Relaxed structures from a DFT study of Ga on Si's site in Si (Fd-3m)

They can include metastable forms and reference structures, such as a clean host or a free molecule. Learned potentials proposed many of the starting structures, and made any amorphous part.

A periodic cell (GaSi255, charge -1), relaxed in HSE06:
256
Lattice="-10.8781 10.8781 10.8781 10.8781 -10.8781 10.8781 10.8781 10.8781 -10.8781" pbc="T T T"
Si 9.518 9.519 -9.519
Si 10.881 8.162 -8.159
Si 8.158 10.878 -8.159
Si 9.523 6.805 -6.799
Si 6.798 9.518 -6.799
Si 5.44 5.438 -5.437
Si 10.879 5.441 -5.438
Si 8.16 8.16 -5.438
Si 4.074 4.089 -4.069
Si 9.518 4.08 -4.079
Si 6.798 6.799 -4.079
Si 12.237 6.799 -4.077
Si 4.078 9.518 -4.079
Si 9.518 9.518 -4.077
Si 6.792 12.238 -4.085
Si 4.079 14.96 -4.08
Si 5.441 2.722 -2.72
Si 10.879 2.721 -2.718
Si 2.721 5.448 -2.711
Si 8.16 5.441 -2.718
Si 13.599 5.431 -2.728
Si 5.44 8.16 -2.718
Si 10.882 8.163 -2.714
Si 2.719 10.878 -2.719
Si 8.15 10.88 -2.728
Si 5.437 13.599 -2.721
Si 2.717 16.309 -2.712
Si 9.524 1.36 -1.353
Si 14.957 1.36 -1.359
Si 6.799 4.08 -1.359
Si 12.237 4.081 -1.359
Si 4.078 6.805 -1.354
Si 9.52 6.801 -1.358
Si 14.952 6.788 -1.37
Si 1.358 9.519 -1.359
Si 6.8 9.518 -1.359
Si 4.08 12.238 -1.359
Si 9.507 12.234 -1.37
Si 1.36 14.952 -1.354
Si 5.438 0.001 -0.002
Si 10.882 0 0.004
Si 16.313 0 0.004
Si 2.72 2.719 -0.002
Si 8.16 2.721 0.002
Si 13.598 2.722 0.001
Si 0.001 5.437 -0.001
Si 5.44 5.441 0.002
Si 10.882 5.445 0.005
Si 2.719 8.163 0.004
Si 8.164 8.163 0.005
Si -0.003 10.878 0.001
Si 5.441 10.879 0.001
Si 2.719 13.594 0.004
Si -0.002 16.315 0.001
Si 4.077 -1.358 1.359
Si 9.518 -1.361 1.361
Si 14.955 -1.361 1.362
Si 1.361 1.358 1.358
Si 6.798 1.36 1.359
Si 12.239 1.361 1.362
Si 17.676 1.361 1.36
Si -1.355 4.073 1.36
Si 4.078 4.079 1.359
Si 9.519 4.082 1.36
Si 14.957 4.083 1.36
Si 1.358 6.799 1.361
Si 6.801 6.8 1.36
Si 12.24 6.81 1.361
Si 4.08 9.52 1.362
Si 9.529 9.521 1.361
Si 1.358 12.236 1.362
Si 6.802 12.238 1.36
Si 4.08 14.957 1.36
Si 1.36 17.677 1.359
Si 5.435 -2.716 2.72
Si 16.316 -2.722 2.721
Si 2.719 0 2.72
Si 8.158 0 2.72
Si 13.597 0 2.72
Si 0.003 2.716 2.72
Si 5.434 2.716 2.72
Si 10.878 2.722 2.721
Si 16.316 2.722 2.719
Si -2.712 5.431 2.718
Si 2.719 5.439 2.72
Si 8.15 5.431 2.722
Si 13.597 5.445 2.719
Si -0.003 8.159 2.719
Si 5.441 8.159 2.721
Si 10.872 8.153 2.737
Si 2.719 10.878 2.72
Si 8.165 10.878 2.719
Si -0.003 13.597 2.721
Si 5.441 13.597 2.719
Si -2.712 16.325 2.722
Si 2.719 16.317 2.72
Si 4.078 -4.079 4.08
Si 9.518 -4.081 4.08
Si 1.361 -1.358 4.081
Si 6.798 -1.359 4.081
Si 12.239 -1.361 4.078
Si -1.36 1.359 4.08
Si 4.077 1.358 4.081
Si 9.518 1.361 4.079
Si 14.955 1.361 4.078
Si -4.08 4.081 4.079
Si 1.36 4.079 4.081
Si 6.792 4.073 4.079
Si 12.238 4.083 4.079
Si -1.362 6.799 4.08
Si 4.08 6.799 4.079
Si 9.508 6.789 4.075
Si 1.358 9.52 4.078
Si 6.802 9.519 4.079
Si 12.221 9.502 4.096
Si -1.364 12.237 4.079
Si 4.08 12.236 4.078
Si -4.07 14.967 4.075
Si 1.359 14.957 4.079
Si 2.719 -2.719 5.441
Si 8.159 -2.721 5.438
Si 13.598 -2.722 5.439
Si 0 0.001 5.441
Si 5.438 -0.001 5.442
Si 10.881 0 5.436
Si 16.313 0 5.435
Si -2.722 2.721 5.438
Si 2.718 2.719 5.442
Si 8.156 2.718 5.441
Si 13.596 2.722 5.439
Si -0.001 5.441 5.438
Si 5.438 5.437 5.441
Si 10.876 5.44 5.441
Si -2.725 8.163 5.435
Si 2.719 8.162 5.436
Si 8.16 8.157 5.441
Si 13.58 8.153 5.445
Si -5.433 10.897 5.445
Si -0.003 10.879 5.439
Si 5.441 10.877 5.439
Si 10.872 10.861 5.445
Si -2.721 13.599 5.441
Si 2.719 13.594 5.435
Si 6.798 -4.079 6.799
Si 12.237 -4.081 6.799
Si 4.078 -1.36 6.803
Si 9.523 -1.359 6.794
Si 1.36 1.359 6.803
Si 6.797 1.36 6.801
Si 12.238 1.361 6.799
Si -1.36 4.08 6.799
Si 4.079 4.078 6.801
Si 9.518 4.079 6.799
Si -4.081 6.801 6.797
Si 1.36 6.804 6.794
Si 6.798 6.799 6.799
Si 12.242 6.789 6.808
Si -1.362 9.518 6.799
Si 4.08 9.519 6.799
Si 9.509 9.523 6.808
Si -4.07 12.234 6.809
Si 1.359 12.237 6.799
Si 6.801 12.238 6.798
Si 4.079 14.951 6.793
Si 8.16 -5.441 8.157
Si 5.44 -2.721 8.16
Si 10.878 -2.72 8.158
Si 2.719 0 8.165
Si 8.166 -0.002 8.151
Si -0.002 2.721 8.16
Si 5.434 2.715 8.165
Si 10.876 2.719 8.161
Si -2.721 5.441 8.157
Si 2.717 5.447 8.151
Si 8.156 5.437 8.161
Si -5.444 8.163 8.153
Si -0.001 8.16 8.157
Si 5.438 8.157 8.16
Si 10.876 8.157 8.157
Si -2.712 10.88 8.167
Si 2.719 10.878 8.159
Si 8.15 10.876 8.167
Si 5.44 13.596 8.157
Si 6.799 -6.799 9.518
Si 12.237 -6.799 9.517
Si 9.518 -4.08 9.519
Si 1.361 -1.358 9.53
Si 6.808 -1.356 9.509
Si 4.077 1.358 9.53
Si 9.516 1.36 9.52
Si -4.08 4.08 9.518
Si 1.363 4.089 9.509
Si 6.797 4.077 9.521
Si -6.799 6.8 9.516
Si -1.36 6.799 9.519
Si 4.079 6.797 9.52
Si 9.518 6.799 9.519
Si -4.08 9.518 9.517
Si 1.36 9.517 9.519
Si 6.793 9.519 9.524
Si -6.799 12.238 9.515
Si 8.16 -8.16 10.877
Si 5.44 -5.438 10.876
Si 2.737 -2.725 10.872
Si 8.157 -2.721 10.877
Si -0.006 0.019 10.872
Si 5.444 -0.018 10.873
Si -2.719 2.721 10.876
Si 2.701 2.725 10.873
Si 8.152 2.715 10.883
Si -5.441 5.441 10.877
Si -0.002 5.438 10.877
Si 5.434 5.434 10.883
Si -8.16 8.159 10.876
Si -2.722 8.16 10.877
Si 2.718 8.156 10.879
Si 8.157 8.157 10.879
Si -10.878 10.877 10.876
Si 6.808 -4.089 12.243
Si 4.095 -1.377 12.222
Si 9.514 -1.359 12.239
Si 1.343 1.376 12.222
Si 6.787 1.358 12.24
Si -1.37 4.089 12.242
Si 4.077 4.068 12.24
Si 9.516 4.078 12.238
Si -4.086 6.805 12.238
Si 1.36 6.795 12.239
Si 6.798 6.797 12.238
Si 5.445 -2.725 13.58
Ga 2.72 0 13.598
Si 8.152 0 13.598
Si -0.006 2.725 13.579
Si 5.444 2.725 13.616
Si -2.728 5.447 13.596
Si 2.719 5.433 13.598
Si 0 8.156 13.597
Si 4.077 -4.068 14.955
Si 6.787 -1.358 14.956
Si -1.349 1.358 14.955
Si 4.095 1.376 14.974
Si -4.078 4.079 14.958
Si 1.361 4.068 14.956
Si 4.078 6.795 14.958
Si 5.434 -5.433 16.313
Si -2.714 2.715 16.313
Si 2.738 2.726 16.323
Si -5.438 5.437 16.316
Si 0.004 5.434 16.313
Si 4.078 -1.357 17.666
Si 1.362 1.358 17.666
Si -1.358 4.078 17.675
Si 2.719 0.001 19.031
Si 0.004 2.715 19.031
Si 1.36 -1.359 20.393
Si -1.359 1.36 20.394

A periodic cell (GaSi255, charge -1), relaxed in DD-r2SCAN (8.5% exact exchange):
256
Lattice="-10.8755 10.8755 10.8755 10.8755 -10.8755 10.8755 10.8755 10.8755 -10.8755" pbc="T T T"
Si 9.516 9.516 -9.517
Si 10.879 8.16 -8.156
Si 8.156 10.875 -8.157
Si 9.521 6.802 -6.797
Si 6.796 9.515 -6.797
Si 5.439 5.437 -5.436
Si 10.876 5.439 -5.436
Si 8.158 8.158 -5.436
Si 4.074 4.087 -4.069
Si 9.516 4.079 -4.078
Si 6.797 6.798 -4.078
Si 12.234 6.798 -4.076
Si 4.077 9.515 -4.078
Si 9.516 9.516 -4.076
Si 6.791 12.235 -4.084
Si 4.078 14.956 -4.079
Si 5.439 2.721 -2.72
Si 10.876 2.72 -2.717
Si 2.721 5.445 -2.711
Si 8.158 5.44 -2.717
Si 13.596 5.43 -2.726
Si 5.438 8.158 -2.717
Si 10.879 8.161 -2.713
Si 2.718 10.876 -2.719
Si 8.149 10.878 -2.726
Si 5.436 13.596 -2.72
Si 2.716 16.306 -2.711
Si 9.521 1.359 -1.354
Si 14.953 1.36 -1.359
Si 6.797 4.079 -1.359
Si 12.234 4.08 -1.359
Si 4.077 6.803 -1.354
Si 9.517 6.799 -1.357
Si 14.949 6.788 -1.368
Si 1.358 9.516 -1.359
Si 6.799 9.516 -1.359
Si 4.078 12.235 -1.359
Si 9.507 12.231 -1.368
Si 1.359 14.949 -1.354
Si 5.437 0.001 -0.002
Si 10.879 0 0.004
Si 16.309 0 0.004
Si 2.719 2.718 -0.002
Si 8.158 2.72 0.002
Si 13.595 2.721 0.001
Si 0.001 5.436 -0.001
Si 5.438 5.439 0.002
Si 10.879 5.443 0.005
Si 2.718 8.16 0.004
Si 8.162 8.161 0.005
Si -0.003 10.875 0.001
Si 5.439 10.876 0.001
Si 2.718 13.591 0.004
Si -0.002 16.312 0.001
Si 4.076 -1.358 1.358
Si 9.516 -1.36 1.36
Si 14.952 -1.361 1.361
Si 1.361 1.358 1.358
Si 6.796 1.359 1.359
Si 12.236 1.361 1.361
Si 17.672 1.36 1.36
Si -1.355 4.073 1.36
Si 4.077 4.078 1.359
Si 9.516 4.08 1.36
Si 14.953 4.082 1.36
Si 1.358 6.797 1.36
Si 6.799 6.798 1.36
Si 12.236 6.808 1.361
Si 4.079 9.518 1.361
Si 9.527 9.518 1.361
Si 1.357 12.233 1.361
Si 6.801 12.235 1.36
Si 4.079 14.954 1.36
Si 1.359 17.673 1.359
Si 5.434 -2.715 2.719
Si 16.312 -2.721 2.72
Si 2.718 0 2.719
Si 8.156 0 2.719
Si 13.594 0 2.719
Si 0.003 2.715 2.719
Si 5.434 2.715 2.719
Si 10.875 2.721 2.72
Si 16.312 2.721 2.718
Si -2.712 5.43 2.717
Si 2.718 5.438 2.719
Si 8.149 5.43 2.722
Si 13.594 5.444 2.719
Si -0.003 8.157 2.718
Si 5.439 8.157 2.72
Si 10.871 8.152 2.737
Si 2.718 10.875 2.719
Si 8.162 10.875 2.719
Si -0.003 13.594 2.72
Si 5.439 13.594 2.718
Si -2.712 16.32 2.722
Si 2.718 16.313 2.719
Si 4.077 -4.078 4.079
Si 9.516 -4.081 4.079
Si 1.36 -1.358 4.08
Si 6.796 -1.359 4.079
Si 12.236 -1.361 4.077
Si -1.36 1.359 4.079
Si 4.076 1.358 4.08
Si 9.516 1.36 4.078
Si 14.952 1.361 4.077
Si -4.08 4.08 4.079
Si 1.359 4.078 4.079
Si 6.791 4.073 4.078
Si 12.235 4.082 4.078
Si -1.362 6.798 4.079
Si 4.079 6.797 4.078
Si 9.507 6.788 4.074
Si 1.358 9.518 4.077
Si 6.801 9.516 4.078
Si 12.222 9.504 4.091
Si -1.364 12.235 4.078
Si 4.079 12.233 4.077
Si -4.07 14.962 4.074
Si 1.358 14.953 4.078
Si 2.719 -2.718 5.44
Si 8.158 -2.72 5.437
Si 13.595 -2.721 5.438
Si 0 0.001 5.44
Si 5.437 -0.001 5.44
Si 10.878 0 5.435
Si 16.309 0 5.434
Si -2.721 2.72 5.437
Si 2.717 2.718 5.44
Si 8.154 2.718 5.439
Si 13.593 2.721 5.437
Si -0.002 5.439 5.437
Si 5.436 5.436 5.439
Si 10.873 5.439 5.44
Si -2.725 8.161 5.434
Si 2.718 8.16 5.435
Si 8.157 8.155 5.44
Si 13.576 8.152 5.442
Si -5.434 10.893 5.442
Si -0.003 10.876 5.438
Si 5.439 10.875 5.437
Si 10.871 10.858 5.442
Si -2.721 13.596 5.44
Si 2.718 13.591 5.434
Si 6.797 -4.079 6.797
Si 12.234 -4.08 6.797
Si 4.077 -1.359 6.801
Si 9.521 -1.359 6.792
Si 1.359 1.359 6.801
Si 6.796 1.359 6.8
Si 12.235 1.36 6.797
Si -1.36 4.078 6.797
Si 4.078 4.078 6.8
Si 9.515 4.078 6.798
Si -4.081 6.799 6.795
Si 1.359 6.802 6.792
Si 6.796 6.797 6.798
Si 12.239 6.789 6.806
Si -1.362 9.516 6.797
Si 4.079 9.516 6.797
Si 9.507 9.52 6.806
Si -4.07 12.231 6.806
Si 1.358 12.235 6.797
Si 6.799 12.235 6.797
Si 4.077 14.948 6.792
Si 8.163 -0.002 8.15
Si 2.716 5.445 8.15
Si 8.158 -5.44 8.155
Si 5.439 -2.721 8.158
Si 10.876 -2.72 8.155
Si 2.718 0 8.163
Si -0.002 2.721 8.158
Si 5.433 2.714 8.162
Si 10.874 2.718 8.159
Si -2.721 5.44 8.155
Si 8.154 5.436 8.159
Si -5.443 8.161 8.151
Si -0.002 8.158 8.155
Si 5.436 8.155 8.159
Si 10.873 8.155 8.156
Si -2.712 10.878 8.164
Si 2.718 10.875 8.157
Si 8.149 10.873 8.164
Si 5.438 13.593 8.155
Si 9.516 -9.516 9.514
Si 6.797 -6.798 9.516
Si 12.234 -6.798 9.514
Si 9.516 -4.079 9.516
Si 1.361 -1.358 9.528
Si 6.805 -1.355 9.508
Si 4.076 1.357 9.528
Si 9.513 1.359 9.517
Si -4.079 4.079 9.516
Si 1.363 4.087 9.508
Si 6.795 4.076 9.518
Si -6.798 6.798 9.514
Si -1.36 6.798 9.516
Si 4.078 6.795 9.517
Si 9.515 6.797 9.517
Si -4.079 9.516 9.514
Si 1.359 9.515 9.517
Si 6.791 9.516 9.522
Si -6.798 12.235 9.512
Si 8.158 -8.158 10.875
Si 5.439 -5.437 10.874
Si 2.736 -2.723 10.872
Si 8.155 -2.721 10.874
Si -0.005 0.018 10.871
Si 5.441 -0.018 10.872
Si -2.718 2.721 10.874
Si 2.7 2.723 10.872
Si 8.151 2.714 10.88
Si -5.44 5.439 10.875
Si -0.002 5.437 10.874
Si 5.433 5.432 10.88
Si -8.158 8.157 10.874
Si -2.721 8.158 10.875
Si 2.718 8.154 10.876
Si 8.154 8.155 10.877
Si -10.876 10.875 10.874
Si 6.805 -4.087 12.239
Si 4.09 -1.372 12.223
Si 9.512 -1.359 12.236
Si 1.346 1.372 12.223
Si 6.785 1.358 12.237
Si -1.369 4.087 12.239
Si 4.076 4.067 12.237
Si 9.513 4.078 12.235
Si -4.084 6.802 12.236
Si 1.359 6.793 12.236
Si 6.796 6.795 12.235
Si 5.441 -2.723 13.577
Ga 2.718 0 13.595
Si 8.15 0 13.595
Si -0.005 2.723 13.577
Si 5.441 2.723 13.613
Si -2.727 5.445 13.592
Si 2.718 5.431 13.595
Si 0 8.154 13.594
Si 4.076 -4.067 14.952
Si 6.785 -1.358 14.952
Si -1.349 1.358 14.952
Si 4.09 1.372 14.967
Si -4.077 4.078 14.954
Si 1.361 4.067 14.952
Si 4.077 6.793 14.954
Si 5.433 -5.432 16.309
Si -2.714 2.714 16.309
Si 2.736 2.723 16.318
Si -5.437 5.436 16.312
Si 0.004 5.432 16.309
Si 4.076 -1.358 17.662
Si 1.361 1.358 17.662
Si -1.358 4.076 17.671
Si 2.718 0 19.026
Si 0.004 2.714 19.027
Si 1.359 -1.359 20.388

A periodic cell (GaSi255, charge -1), relaxed in r2SCAN:
256
Lattice="-10.8885 10.8885 10.8885 10.8885 -10.8885 10.8885 10.8885 10.8885 -10.8885" pbc="T T T"
Si 9.527 9.528 -9.528
Si 10.891 8.17 -8.166
Si 8.166 10.888 -8.166
Si 9.532 6.81 -6.805
Si 6.804 9.527 -6.805
Si 5.445 5.443 -5.442
Si 10.889 5.446 -5.443
Si 8.167 8.167 -5.443
Si 4.078 4.092 -4.074
Si 9.527 4.083 -4.083
Si 6.805 6.806 -4.083
Si 12.249 6.806 -4.081
Si 4.082 9.527 -4.083
Si 9.527 9.527 -4.081
Si 6.799 12.249 -4.088
Si 4.083 14.974 -4.084
Si 5.446 2.724 -2.723
Si 10.889 2.723 -2.72
Si 8.168 5.446 -2.72
Si 13.612 5.437 -2.729
Si 2.724 5.451 -2.715
Si 5.445 8.168 -2.72
Si 10.892 8.171 -2.717
Si 2.721 10.888 -2.722
Si 8.158 10.891 -2.729
Si 5.442 13.612 -2.724
Si 2.719 16.326 -2.715
Si 9.532 1.361 -1.355
Si 14.971 1.362 -1.361
Si 6.805 4.083 -1.36
Si 12.249 4.085 -1.36
Si 4.082 6.811 -1.355
Si 9.529 6.807 -1.359
Si 14.967 6.797 -1.369
Si 1.36 9.528 -1.36
Si 6.807 9.527 -1.36
Si 4.083 12.249 -1.361
Si 9.518 12.245 -1.369
Si 1.361 14.966 -1.356
Si 5.443 0.001 -0.002
Si 10.892 0 0.004
Si 16.329 0 0.004
Si 2.722 2.722 -0.002
Si 8.168 2.723 0.002
Si 13.611 2.724 0.001
Si 0.001 5.443 -0.001
Si 5.445 5.446 0.002
Si 10.892 5.45 0.005
Si 2.722 8.17 0.004
Si 8.171 8.171 0.005
Si -0.003 10.888 0.001
Si 5.446 10.889 0.001
Si 2.721 13.607 0.004
Si -0.002 16.331 0.001
Si 4.081 -1.359 1.36
Si 9.527 -1.362 1.362
Si 14.969 -1.363 1.363
Si 1.362 1.359 1.36
Si 6.804 1.361 1.361
Si 12.251 1.362 1.363
Si 17.693 1.362 1.362
Si -1.356 4.078 1.362
Si 4.082 4.083 1.361
Si 9.527 4.085 1.361
Si 14.971 4.087 1.362
Si 1.36 6.806 1.362
Si 6.807 6.806 1.361
Si 12.251 6.816 1.363
Si 4.084 9.529 1.363
Si 9.538 9.529 1.363
Si 1.359 12.248 1.363
Si 6.809 12.249 1.362
Si 4.083 14.971 1.362
Si 1.361 17.694 1.36
Si 5.44 -2.719 2.722
Si 16.332 -2.724 2.723
Si 2.722 0 2.722
Si 8.166 0 2.723
Si 13.61 0 2.722
Si 0.003 2.718 2.722
Si 5.44 2.718 2.723
Si 10.888 2.724 2.723
Si 16.332 2.724 2.721
Si -2.715 5.437 2.72
Si 2.722 5.444 2.723
Si 8.159 5.437 2.725
Si 13.61 5.45 2.722
Si -0.003 8.167 2.722
Si 5.446 8.167 2.723
Si 10.884 8.162 2.74
Si 2.722 10.888 2.722
Si 8.172 10.888 2.722
Si -0.003 13.61 2.723
Si 5.446 13.61 2.721
Si -2.716 16.34 2.725
Si 2.721 16.333 2.722
Si 4.082 -4.083 4.084
Si 9.527 -4.085 4.084
Si 1.362 -1.36 4.085
Si 6.804 -1.361 4.084
Si 12.251 -1.362 4.082
Si -1.361 1.361 4.084
Si 4.081 1.359 4.085
Si 9.527 1.362 4.083
Si 14.969 1.362 4.082
Si -4.084 4.085 4.083
Si 1.361 4.083 4.084
Si 6.799 4.078 4.083
Si 12.249 4.087 4.083
Si -1.364 6.806 4.084
Si 4.084 6.805 4.083
Si 9.518 6.797 4.079
Si 1.359 9.529 4.082
Si 6.809 9.528 4.083
Si 12.237 9.515 4.095
Si -1.365 12.249 4.083
Si 4.084 12.248 4.082
Si -4.075 14.98 4.079
Si 1.36 14.971 4.083
Si 2.722 -2.722 5.447
Si 8.167 -2.723 5.443
Si 13.611 -2.724 5.444
Si 0 0.001 5.447
Si 5.443 -0.001 5.447
Si 10.891 0 5.441
Si 16.328 0 5.441
Si -2.724 2.723 5.443
Si 2.721 2.721 5.447
Si 8.164 2.721 5.446
Si 13.609 2.724 5.444
Si -0.002 5.446 5.443
Si 5.442 5.442 5.446
Si 10.886 5.445 5.446
Si -2.728 8.171 5.44
Si 2.722 8.17 5.441
Si 8.167 8.164 5.446
Si 13.592 8.162 5.448
Si -5.441 10.906 5.449
Si -0.003 10.889 5.444
Si 5.446 10.888 5.444
Si 10.884 10.871 5.448
Si -2.724 13.612 5.446
Si 2.722 13.607 5.441
Si 6.805 -4.084 6.805
Si 12.249 -4.085 6.805
Si 4.082 -1.361 6.809
Si 9.532 -1.361 6.8
Si 1.361 1.361 6.809
Si 6.804 1.361 6.808
Si 12.249 1.362 6.805
Si -1.362 4.083 6.805
Si 4.083 4.082 6.808
Si 9.527 4.083 6.806
Si -4.086 6.807 6.804
Si 1.361 6.81 6.8
Si 6.804 6.805 6.806
Si 12.253 6.797 6.814
Si -1.364 9.527 6.805
Si 4.084 9.528 6.805
Si 9.518 9.532 6.814
Si -4.075 12.245 6.814
Si 1.36 12.249 6.805
Si 6.807 12.249 6.805
Si 4.082 14.966 6.8
Si 8.168 -5.446 8.165
Si 5.445 -2.724 8.168
Si 10.889 -2.723 8.165
Si 2.721 0 8.173
Si 8.173 -0.003 8.16
Si -0.002 2.724 8.168
Si 5.439 2.717 8.172
Si 10.887 2.721 8.168
Si -2.724 5.446 8.165
Si 8.164 5.442 8.168
Si 2.719 5.451 8.16
Si -5.449 8.171 8.161
Si -0.002 8.167 8.165
Si 5.443 8.165 8.168
Si 10.886 8.165 8.165
Si -2.715 10.891 8.174
Si 2.722 10.888 8.167
Si 8.159 10.886 8.174
Si 5.445 13.609 8.165
Si 9.528 -9.527 9.525
Si 6.805 -6.806 9.527
Si 12.249 -6.806 9.526
Si 9.527 -4.083 9.528
Si 1.362 -1.359 9.539
Si 6.813 -1.357 9.519
Si 4.081 1.359 9.539
Si 9.525 1.361 9.528
Si -4.084 4.083 9.527
Si 1.365 4.092 9.519
Si 6.803 4.081 9.53
Si -6.806 6.806 9.525
Si -1.362 6.806 9.528
Si 4.083 6.803 9.528
Si 9.527 6.805 9.528
Si -4.084 9.527 9.526
Si 1.361 9.526 9.528
Si 6.8 9.528 9.533
Si -6.806 12.249 9.524
Si 8.168 -8.168 10.888
Si 5.445 -5.443 10.887
Si 2.739 -2.726 10.885
Si 8.165 -2.724 10.887
Si -0.005 0.018 10.885
Si 5.448 -0.018 10.885
Si -2.722 2.724 10.887
Si 2.704 2.726 10.885
Si 8.16 2.718 10.893
Si -5.446 5.446 10.888
Si -0.002 5.443 10.887
Si 5.439 5.439 10.893
Si -8.168 8.167 10.886
Si -2.724 8.167 10.888
Si 2.721 8.164 10.889
Si 8.164 8.165 10.89
Si -10.888 10.888 10.886
Si 4.094 -1.373 12.238
Si 1.348 1.373 12.238
Si 9.525 4.082 12.25
Si 6.804 6.803 12.25
Si 6.813 -4.092 12.254
Si 9.523 -1.361 12.25
Si 6.794 1.359 12.252
Si -1.37 4.092 12.254
Si 4.081 4.072 12.252
Si -4.089 6.811 12.25
Si 1.361 6.801 12.25
Si 5.448 -2.726 13.593
Ga 2.721 0 13.611
Si 8.16 0 13.611
Si -0.005 2.726 13.593
Si 5.448 2.726 13.629
Si 2.722 5.438 13.611
Si -2.73 5.451 13.608
Si 0 8.164 13.61
Si 4.081 -4.072 14.97
Si 6.794 -1.359 14.97
Si -1.35 1.359 14.97
Si 4.095 1.373 14.984
Si -4.082 4.082 14.972
Si 1.362 4.072 14.97
Si 4.082 6.801 14.972
Si 5.439 -5.439 16.328
Si -2.717 2.718 16.328
Si 2.74 2.726 16.337
Si -5.444 5.442 16.332
Si 0.004 5.439 16.328
Si 4.081 -1.359 17.683
Si 1.362 1.359 17.683
Si -1.36 4.081 17.692
Si 2.722 0 19.049
Si 0.004 2.718 19.05
Si 1.361 -1.361 20.412
